Relaxed structures from a DFT study of the reaction CH3* + H* → CH4(g) (recombinative desorption) at two neighbouring top atoms (Ga-CH3 and Ga-H) on otherwise H-covered In0.25Ga0.75N(0001)

They can include metastable forms and reference structures, such as a clean host or a free molecule. Learned potentials proposed many of the starting structures, and made any amorphous part.

A slab (B3CF9Ga36H20In12N48), relaxed in r2SCAN+rVV10 with the first 45 atoms held:
129
Lattice="11.3176 0 0 -5.6588 9.8013 0 0 0 27.5" pbc="T T F"
F 3.195 1.156 6
F 8.719 2.189 6
F -0.597 3.19 6
F -2.464 4.423 6
F 3.061 5.456 6
F 5.062 6.457 6
F 3.195 7.69 6
F -2.598 8.723 6
F -0.596 9.724 6
B 3.772 0 6.457
B -1.886 3.267 6.457
B 3.773 6.534 6.457
H 9.431 0 6.987
H 0.943 1.634 6.987
H 6.602 1.634 6.987
H 3.772 3.267 6.987
H 0.943 4.901 6.987
H 6.602 4.901 6.987
H -1.886 6.534 6.987
H -4.716 8.168 6.987
H 0.943 8.168 6.987
N 3.772 0 7.997
N 9.431 0 7.997
N 0.943 1.634 7.997
N 6.602 1.634 7.997
N -1.886 3.267 7.997
N 3.772 3.267 7.997
N 0.943 4.901 7.997
N 6.602 4.901 7.997
N -1.886 6.534 7.997
N 3.773 6.534 7.997
N -4.716 8.168 7.997
N 0.943 8.168 7.997
Ga 1.886 0 8.648
Ga 7.545 0 8.648
Ga -0.943 1.634 8.648
In 4.716 1.634 8.648
Ga 1.886 3.267 8.648
Ga 7.545 3.267 8.648
Ga -0.943 4.901 8.648
In 4.716 4.901 8.648
In -3.772 6.534 8.648
Ga 1.886 6.534 8.648
Ga -0.943 8.168 8.648
Ga 4.716 8.168 8.648
N 4.67 8.032 10.547
N 1.912 0.112 10.593
N -0.871 1.748 10.593
N 1.888 3.305 10.599
N 7.622 3.36 10.585
N -0.908 4.928 10.62
N 1.865 6.505 10.64
N -0.991 8.163 10.621
N 1.793 9.683 10.555
N -3.678 6.418 10.75
N 4.556 1.648 10.765
N 4.737 4.862 10.837
Ga 0.974 1.694 11.27
In 6.578 1.66 11.339
Ga -1.847 3.321 11.261
Ga 3.705 3.267 11.349
Ga 0.938 4.883 11.267
Ga 6.654 4.883 11.35
Ga -1.841 6.513 11.311
Ga 3.748 6.507 11.302
Ga 0.878 8.114 11.254
Ga -1.92 9.799 11.315
In 3.783 9.796 11.321
In -4.695 8.158 11.356
N 0.944 1.611 13.237
N 0.878 4.76 13.226
N 0.797 8.201 13.196
N 3.656 3.175 13.279
N 9.433 3.242 13.261
N 6.776 4.918 13.277
N -1.863 6.528 13.265
N 3.831 6.685 13.253
N -1.925 9.794 13.305
N 9.56 0.017 13.439
N 6.523 1.78 13.435
N -4.676 8.163 13.462
Ga 1.854 0.022 13.934
Ga -0.878 1.657 13.936
Ga 4.657 1.656 13.941
Ga -0.956 4.899 13.873
In 4.763 4.869 13.946
Ga -0.996 8.152 13.903
Ga 1.842 3.208 13.964
Ga 7.567 3.307 13.961
Ga -3.707 6.532 13.981
In 1.822 6.518 14.006
Ga 4.787 8.201 14.038
In 7.521 0.017 14.126
N -1.016 4.954 15.829
N 1.862 0.01 15.895
N 4.705 1.637 15.916
N -0.853 1.754 15.902
N 1.959 3.189 15.881
N 7.547 3.302 15.931
N 7.544 6.516 15.898
N -1.039 8.162 15.874
N 4.802 8.105 15.994
Ga 3.741 0.016 16.141
Ga -1.891 3.313 16.15
N 4.764 4.858 16.114
N 7.497 0.122 16.214
N 1.995 6.554 16.165
Ga 3.866 6.503 16.346
Ga 1.009 1.652 16.622
Ga -1.952 6.534 16.589
Ga -4.632 8.128 16.63
Ga 6.557 1.734 16.714
Ga 3.756 3.215 16.709
Ga 6.675 4.936 16.705
In 0.92 4.8 16.889
In 9.516 0.06 16.953
In 0.85 8.216 17.038
H -1.822 6.515 18.136
H 0.952 1.607 18.173
H -4.571 8.188 18.182
H 6.447 1.926 18.251
H 6.786 4.937 18.252
H 0.651 4.74 18.582
H 9.679 0.056 18.662
C 3.707 3.137 18.672
H 0.637 8.109 18.735
H 3.605 2.105 19.016
H 4.637 3.535 19.08
H 2.871 3.701 19.087

A slab (B3F9Ga36H16In12N48), relaxed in r2SCAN+rVV10 with the first 45 atoms held:
124
Lattice="11.3176 0 0 -5.6588 9.8013 0 0 0 27.5" pbc="T T F"
F 3.195 1.156 6
F 8.719 2.189 6
F -0.597 3.19 6
F -2.464 4.423 6
F 3.061 5.456 6
F 5.062 6.457 6
F 3.195 7.69 6
F -2.598 8.723 6
F -0.596 9.724 6
B 3.772 0 6.457
B -1.886 3.267 6.457
B 3.773 6.534 6.457
H 9.431 0 6.987
H 0.943 1.634 6.987
H 6.602 1.634 6.987
H 3.772 3.267 6.987
H 0.943 4.901 6.987
H 6.602 4.901 6.987
H -1.886 6.534 6.987
H -4.716 8.168 6.987
H 0.943 8.168 6.987
N 3.772 0 7.997
N 9.431 0 7.997
N 0.943 1.634 7.997
N 6.602 1.634 7.997
N -1.886 3.267 7.997
N 3.772 3.267 7.997
N 0.943 4.901 7.997
N 6.602 4.901 7.997
N -1.886 6.534 7.997
N 3.773 6.534 7.997
N -4.716 8.168 7.997
N 0.943 8.168 7.997
Ga 1.886 0 8.648
Ga 7.545 0 8.648
Ga -0.943 1.634 8.648
In 4.716 1.634 8.648
Ga 1.886 3.267 8.648
Ga 7.545 3.267 8.648
Ga -0.943 4.901 8.648
In 4.716 4.901 8.648
In -3.772 6.534 8.648
Ga 1.886 6.534 8.648
Ga -0.943 8.168 8.648
Ga 4.716 8.168 8.648
N 4.668 8.035 10.545
N 1.911 0.111 10.591
N -0.872 1.748 10.592
N 1.888 3.304 10.603
N 7.624 3.358 10.585
N -0.912 4.928 10.617
N 1.862 6.507 10.638
N -0.989 8.161 10.621
N 1.796 9.682 10.555
N -3.674 6.42 10.75
N 4.559 1.647 10.771
N 4.737 4.863 10.847
Ga 0.968 1.689 11.27
In 6.587 1.657 11.339
Ga -1.843 3.321 11.268
Ga 0.932 4.887 11.259
Ga 6.664 4.883 11.344
Ga -1.838 6.513 11.315
Ga 3.741 6.515 11.295
Ga 0.878 8.119 11.26
Ga -1.923 9.792 11.309
In 3.784 9.799 11.331
Ga 3.705 3.265 11.351
In -4.697 8.158 11.357
N 0.936 1.603 13.234
N 0.864 4.768 13.213
N 0.8 8.209 13.204
N 3.659 3.171 13.303
N 9.434 3.241 13.268
N 6.791 4.917 13.276
N -1.859 6.531 13.271
N 3.817 6.696 13.251
N -1.93 9.784 13.296
N 9.562 0.017 13.447
N 6.532 1.773 13.439
N -4.679 8.158 13.459
Ga 4.668 1.614 13.89
Ga 1.801 3.208 13.932
Ga -0.963 4.897 13.885
In 4.778 4.902 13.885
Ga -0.993 8.153 13.914
Ga 1.844 0.02 13.959
Ga -0.877 1.652 13.98
Ga 7.574 3.303 13.97
Ga -3.7 6.539 13.985
In 1.808 6.515 14.014
Ga 4.789 8.207 14.044
In 7.534 0.014 14.154
N -1.014 4.951 15.847
N 4.706 1.619 15.914
N -0.856 1.754 15.937
N 1.927 3.225 15.865
N 7.54 3.31 15.942
N 7.546 6.504 15.898
N -1.025 8.166 15.886
N -3.803 9.783 15.902
N 4.802 8.092 15.994
N 4.761 4.855 16.127
N 7.498 0.137 16.243
Ga 3.751 3.233 16.233
Ga -1.887 3.302 16.168
N 1.983 6.56 16.168
Ga -1.948 9.795 16.172
Ga 3.842 6.519 16.347
Ga -1.947 6.538 16.594
Ga -4.629 8.123 16.638
Ga 6.574 1.747 16.734
Ga 6.699 4.937 16.718
Ga 1.052 1.636 16.934
In 0.903 4.801 16.928
In 9.549 0.071 16.983
In 0.859 8.224 17.062
H -1.829 6.517 18.143
H -4.593 8.113 18.191
H 6.349 1.987 18.255
H 6.749 4.946 18.266
H 0.766 4.885 18.633
H 3.908 9.695 18.693
H 0.63 8.11 18.755
